Relaxed structures from a DFT study of Gd in place of Hf at the 180° domain wall on (010) in polar orthorhombic (Pca21) HfO2

They can include metastable forms and reference structures, such as a clean host or a free molecule. Learned potentials proposed many of the starting structures, and made any amorphous part.

The defect with the wall at one place (GdHf71O144, charge -1), relaxed in r2SCAN+rVV10:
216
Lattice="5.0433 5.2312 0 -5.0433 5.2312 0 -0.0006 0.0002 45.3435" pbc="T T T"
O -1.318 1.557 0.009
O 1.216 3.768 0.017
O -1.307 4.088 0.007
O 3.737 4.088 0.007
O -3.838 6.299 0.005
O 1.206 6.299 0.005
O -1.318 6.788 0.009
O 1.216 8.999 0.017
Hf 0.028 2.525 1.22
Hf -2.499 5.322 1.218
Hf 2.545 5.322 1.218
Hf 0.028 7.756 1.22
O 1.751 1.887 2.24
O -0.769 5.952 2.237
O 4.275 5.952 2.237
O 1.751 7.118 2.24
O -0.843 3.37 2.83
O -3.363 4.469 2.83
O 1.68 4.469 2.83
O -0.843 8.602 2.83
Hf -2.572 2.762 3.888
Hf 2.471 2.762 3.888
Hf -0.051 5.076 3.885
Hf -0.051 10.307 3.885
O -1.293 1.41 4.865
O -3.814 6.424 4.865
O 1.229 6.424 4.865
O -1.293 6.642 4.865
O 1.223 3.819 5.24
O -1.298 4.016 5.24
O 3.745 4.016 5.24
O 1.223 9.05 5.24
Hf -0.033 2.444 6.231
Hf -2.556 5.388 6.232
Hf 2.487 5.388 6.232
Hf -0.034 7.675 6.231
O 1.792 1.918 7.204
O -0.73 5.912 7.204
O 4.314 5.912 7.204
O 1.791 7.149 7.205
O -0.743 3.302 7.914
O -3.264 4.527 7.915
O 1.779 4.527 7.915
O -0.743 8.533 7.915
Hf -2.566 2.773 8.914
Hf 2.477 2.773 8.914
Hf -0.045 5.053 8.913
Hf -0.045 10.285 8.913
O -1.297 1.384 9.861
O -3.818 6.441 9.861
O 1.225 6.441 9.861
O -1.297 6.615 9.861
O 1.213 3.828 10.265
O -1.308 3.996 10.265
O 3.735 3.996 10.265
O 1.213 9.06 10.265
Hf -0.042 2.433 11.246
Hf -2.564 5.389 11.247
Hf 2.48 5.389 11.247
Hf -0.041 7.664 11.246
O 1.794 1.919 12.205
O -0.728 5.902 12.206
O 4.317 5.901 12.205
O 1.795 7.15 12.206
O -0.74 3.294 12.926
O -3.261 4.526 12.927
O 1.783 4.525 12.927
O -0.738 8.524 12.928
Hf -2.571 2.771 13.931
Hf 2.473 2.769 13.931
Hf -0.049 5.048 13.93
Hf -0.049 10.28 13.931
O -1.3 1.379 14.862
O -3.819 6.438 14.866
O 1.223 6.437 14.866
O -1.299 6.609 14.87
O 1.205 3.824 15.272
O -1.317 3.993 15.271
O 3.726 3.989 15.27
O 1.205 9.058 15.276
Hf -0.049 2.427 16.262
Hf -2.57 5.385 16.266
Hf 2.477 5.384 16.263
Hf -0.048 7.66 16.262
O 1.781 1.913 17.219
O -0.736 5.903 17.222
O 4.32 5.89 17.198
O 1.788 7.147 17.209
O -0.758 3.303 17.922
O -3.265 4.532 17.944
O 1.769 4.52 17.931
O -0.745 8.525 17.931
Hf -2.585 2.762 18.942
Hf 2.475 2.758 18.947
Hf -0.055 5.036 18.945
Hf -0.058 10.288 18.952
O -1.308 1.381 19.81
O -3.826 6.434 19.927
O 1.212 6.43 19.884
O -1.308 6.6 19.894
O 1.2 3.791 20.27
O -1.316 3.971 20.295
O 3.713 3.995 20.261
O 1.196 9.04 20.289
Hf -0.07 2.422 21.285
Hf -2.561 5.355 21.292
Hf 2.436 5.366 21.269
Hf -0.061 7.662 21.296
O 4.134 5.983 22.158
O -0.787 5.891 22.265
O 1.657 7.048 22.349
O 1.631 1.744 22.43
O -3.098 4.378 22.905
O 1.762 4.46 22.912
O -0.827 8.484 22.895
O -0.673 3.225 23.015
Gd -4.938 5.253 23.934
Hf -2.476 2.679 23.981
Hf 2.55 2.725 24.002
Hf 0.045 5.133 23.959
O 1.255 6.388 25.145
O -1.234 6.671 25.14
O 1.228 3.77 25.189
O 3.725 4.106 25.22
O -1.266 4.156 25.202
O -1.317 1.495 25.329
O 1.306 8.91 25.251
O -3.726 6.543 25.399
Hf -0.057 2.746 26.419
Hf -2.598 5.136 26.418
Hf 2.452 5.172 26.385
Hf -0.108 7.959 26.373
O -4.356 4.553 27.441
O 0.712 4.551 27.444
O -1.797 3.375 27.485
O 3.225 3.352 27.465
O 0.743 7.133 28.037
O 0.7 1.928 28.128
O -1.783 6.008 28.058
O 3.24 5.982 28.086
Hf -0.039 0.18 29.077
Hf -0.033 5.412 29.068
Hf -2.561 7.724 29.084
Hf 2.489 7.712 29.073
O 1.226 3.854 30.095
O -1.293 4.055 30.098
O 3.745 4.051 30.1
O 1.224 9.075 30.086
O -1.325 1.431 30.481
O -3.843 6.462 30.488
O 1.194 6.465 30.463
O -1.322 6.664 30.466
Hf -0.047 2.803 31.42
Hf -2.568 5.09 31.421
Hf 2.472 5.096 31.421
Hf -0.048 8.034 31.419
O -1.869 3.333 32.437
O 3.173 3.335 32.435
O -4.389 4.554 32.436
O 0.653 4.557 32.437
O -1.88 5.942 33.145
O 0.642 7.179 33.144
O 0.636 1.951 33.15
O 3.161 5.939 33.15
Hf -0.053 0.19 34.102
Hf -0.053 5.422 34.103
Hf -2.575 7.7 34.102
Hf 2.469 7.699 34.103
O 1.215 3.858 35.096
O -1.306 4.03 35.095
O 3.737 4.029 35.095
O 1.215 9.089 35.095
O -1.323 1.417 35.498
O -3.845 6.47 35.497
O 1.198 6.47 35.496
O -1.324 6.649 35.495
Hf -0.05 2.801 36.438
Hf -2.572 5.084 36.437
Hf 2.471 5.084 36.437
Hf -0.051 8.033 36.437
O -1.872 3.332 37.446
O 3.171 3.332 37.446
O 0.65 4.552 37.446
O 0.65 9.783 37.446
O 0.631 1.944 38.154
O -1.89 5.938 38.154
O 3.153 5.937 38.155
O 0.631 7.176 38.154
Hf -0.066 0.181 39.119
Hf -0.066 5.412 39.119
Hf -2.587 7.699 39.118
Hf 2.456 7.699 39.118
O 1.202 3.84 40.121
O -1.319 4.038 40.121
O 3.725 4.038 40.121
O 1.202 9.071 40.121
O -1.332 1.434 40.494
O -3.854 6.444 40.494
O 1.19 6.443 40.494
O -1.332 6.665 40.494
Hf -0.048 2.78 41.466
Hf -2.57 5.095 41.464
Hf 2.473 5.095 41.464
Hf -0.048 8.011 41.466
O -1.77 3.394 42.535
O -4.291 4.479 42.535
O 0.753 4.479 42.535
O -1.77 8.626 42.535
O 0.665 1.902 43.12
O -1.855 5.972 43.117
O 3.188 5.972 43.117
O 0.665 7.133 43.12
Hf 2.392 2.535 44.132
Hf -0.135 5.331 44.13
Hf 4.908 5.331 44.13
Hf 2.392 7.766 44.132

The defect with the wall at one place (GdHf71O144, charge -1), relaxed in r2SCAN+rVV10:
216
Lattice="5.0433 5.2312 0 -5.0433 5.2312 0 -0.0006 0.0002 45.3435" pbc="T T T"
O -1.316 1.556 0.007
O 1.222 3.767 0.014
O -1.299 4.087 0.013
O 3.744 4.087 0.013
O -3.837 6.298 0.007
O 1.206 6.298 0.007
O -1.315 6.787 0.007
O 1.222 8.998 0.014
Hf 0.028 2.529 1.217
Hf -2.494 5.324 1.217
Hf 2.549 5.324 1.217
Hf 0.028 7.76 1.217
O 1.754 1.893 2.238
O -0.768 5.959 2.238
O 4.275 5.959 2.238
O 1.754 7.124 2.238
O -0.84 3.376 2.831
O -3.361 4.476 2.831
O 1.682 4.476 2.831
O -0.84 8.607 2.831
Hf -2.572 2.769 3.885
Hf 2.471 2.769 3.885
Hf -0.051 5.083 3.885
Hf -0.051 10.314 3.885
O -1.294 1.418 4.865
O -3.816 6.433 4.865
O 1.228 6.433 4.865
O -1.294 6.649 4.865
O 1.223 3.827 5.24
O -1.298 4.024 5.24
O 3.745 4.024 5.24
O 1.223 9.058 5.24
Hf -0.036 2.454 6.23
Hf -2.557 5.397 6.23
Hf 2.486 5.397 6.23
Hf -0.036 7.685 6.23
O 1.79 1.928 7.204
O -0.732 5.923 7.204
O 4.311 5.923 7.204
O 1.79 7.159 7.204
O -0.745 3.312 7.915
O -3.266 4.538 7.915
O 1.777 4.539 7.915
O -0.745 8.543 7.915
Hf -2.571 2.785 8.912
Hf 2.473 2.785 8.912
Hf -0.049 5.065 8.912
Hf -0.049 10.296 8.912
O -1.303 1.396 9.861
O -3.824 6.454 9.861
O 1.219 6.454 9.861
O -1.303 6.627 9.861
O 1.209 3.841 10.265
O -1.313 4.009 10.265
O 3.731 4.008 10.266
O 1.209 9.072 10.265
Hf -0.048 2.447 11.244
Hf -2.57 5.403 11.244
Hf 2.474 5.403 11.244
Hf -0.048 7.678 11.244
O 1.788 1.933 12.204
O -0.734 5.917 12.205
O 4.311 5.916 12.204
O 1.789 7.164 12.205
O -0.746 3.307 12.927
O -3.268 4.542 12.927
O 1.776 4.541 12.927
O -0.745 8.538 12.928
Hf -2.581 2.788 13.929
Hf 2.463 2.785 13.928
Hf -0.058 5.063 13.929
Hf -0.058 10.295 13.929
O -1.311 1.394 14.861
O -3.83 6.456 14.862
O 1.212 6.455 14.864
O -1.31 6.623 14.867
O 1.196 3.843 15.273
O -1.327 4.008 15.272
O 3.716 4.004 15.272
O 1.196 9.076 15.276
Hf -0.059 2.443 16.259
Hf -2.581 5.405 16.262
Hf 2.466 5.403 16.259
Hf -0.058 7.676 16.259
O 1.781 1.938 17.207
O -0.742 5.917 17.216
O 4.315 5.903 17.192
O 1.783 7.168 17.204
O -0.765 3.315 17.927
O 1.761 4.542 17.936
O -3.279 4.553 17.946
O -0.752 8.537 17.937
Hf -2.607 2.791 18.94
Hf 2.452 2.785 18.945
Hf -0.073 5.053 18.944
Hf -0.081 10.3 18.951
O 3.702 6.618 19.794
O 1.193 1.24 19.884
O 1.188 6.467 19.866
O -1.332 6.608 19.88
O 1.184 3.839 20.284
O -1.337 3.977 20.292
O 3.693 3.991 20.271
O 1.179 9.088 20.308
Hf -0.081 2.429 21.26
Hf -2.571 5.399 21.276
Hf 2.431 5.407 21.262
Hf -0.071 7.664 21.277
O 4.221 5.934 22.079
O -0.704 5.855 22.196
O 1.713 1.858 22.303
O 1.75 7.15 22.261
O -0.815 8.434 22.933
O -0.666 3.232 23.025
O -3.072 4.493 22.97
O 1.806 4.533 22.983
Gd -0.028 10.353 23.931
Hf -2.544 2.773 23.982
Hf 2.472 2.777 23.993
Hf -0.04 5.058 23.956
O -1.27 6.6 24.937
O 1.225 6.439 24.958
O -1.334 1.468 25.08
O -3.747 6.536 25.087
O 1.206 3.86 25.343
O -1.273 4.046 25.344
O 3.696 3.94 25.429
O 1.289 9.008 25.398
Hf -0.028 2.487 26.346
Hf -2.55 5.377 26.327
Hf 2.476 5.388 26.318
Hf -0.047 7.692 26.303
O -0.876 6.024 27.422
O 1.618 1.797 27.515
O 4.16 6.017 27.451
O 1.628 7.034 27.452
O -0.756 3.371 27.993
O -3.249 4.481 27.995
O 1.77 4.473 27.973
O -0.712 8.578 28.005
Hf -2.455 2.698 28.979
Hf 2.617 2.717 28.983
Hf -4.944 5.154 28.973
Hf 0.081 5.15 28.975
O 1.291 3.684 30.229
O -1.229 4.181 30.235
O 3.817 4.191 30.234
O 1.292 8.908 30.24
O -1.332 1.493 30.274
O -3.857 6.369 30.301
O 1.196 6.373 30.261
O -1.325 6.714 30.266
Hf -0.073 2.712 31.415
Hf -2.596 5.141 31.422
Hf 2.446 5.151 31.417
Hf -0.08 7.947 31.42
O -1.8 3.348 32.475
O -4.324 4.504 32.479
O 0.72 4.511 32.47
O -1.807 8.579 32.467
O 0.745 1.879 33.082
O -1.772 5.984 33.075
O 3.271 5.98 33.077
O 0.752 7.105 33.07
Hf -0.025 0.157 34.09
Hf -0.025 5.385 34.087
Hf -2.548 7.703 34.088
Hf 2.497 7.702 34.088
O 1.231 3.822 35.105
O -1.29 4.036 35.105
O 3.752 4.035 35.104
O 1.231 9.052 35.107
O -1.313 1.417 35.479
O -3.833 6.442 35.48
O 1.208 6.441 35.475
O -1.313 6.648 35.476
Hf -0.04 2.782 36.437
Hf -2.561 5.076 36.437
Hf 2.482 5.076 36.436
Hf -0.04 8.012 36.436
O -1.851 3.323 37.452
O 3.191 3.323 37.451
O 0.67 4.534 37.451
O 0.67 9.765 37.451
O 0.654 1.926 38.148
O -1.868 5.931 38.148
O 3.175 5.931 38.148
O 0.654 7.157 38.147
Hf -0.053 0.167 39.115
Hf -0.052 5.398 39.116
Hf -2.574 7.69 39.115
Hf 2.469 7.69 39.116
O 1.214 3.827 40.123
O -1.307 4.03 40.123
O 3.736 4.03 40.123
O 1.214 9.058 40.123
O -1.323 1.425 40.493
O -3.844 6.431 40.493
O 1.199 6.431 40.493
O -1.323 6.656 40.493
Hf -0.039 2.77 41.463
Hf -2.561 5.086 41.463
Hf 2.482 5.086 41.463
Hf -0.039 8.002 41.463
O -1.759 3.387 42.538
O -4.28 4.468 42.538
O 0.763 4.468 42.538
O -1.759 8.619 42.538
O 0.673 1.891 43.118
O -1.849 5.965 43.118
O 3.194 5.965 43.118
O 0.673 7.122 43.118
Hf 2.394 2.53 44.129
Hf -0.128 5.325 44.128
Hf 4.915 5.325 44.128
Hf 2.394 7.762 44.128
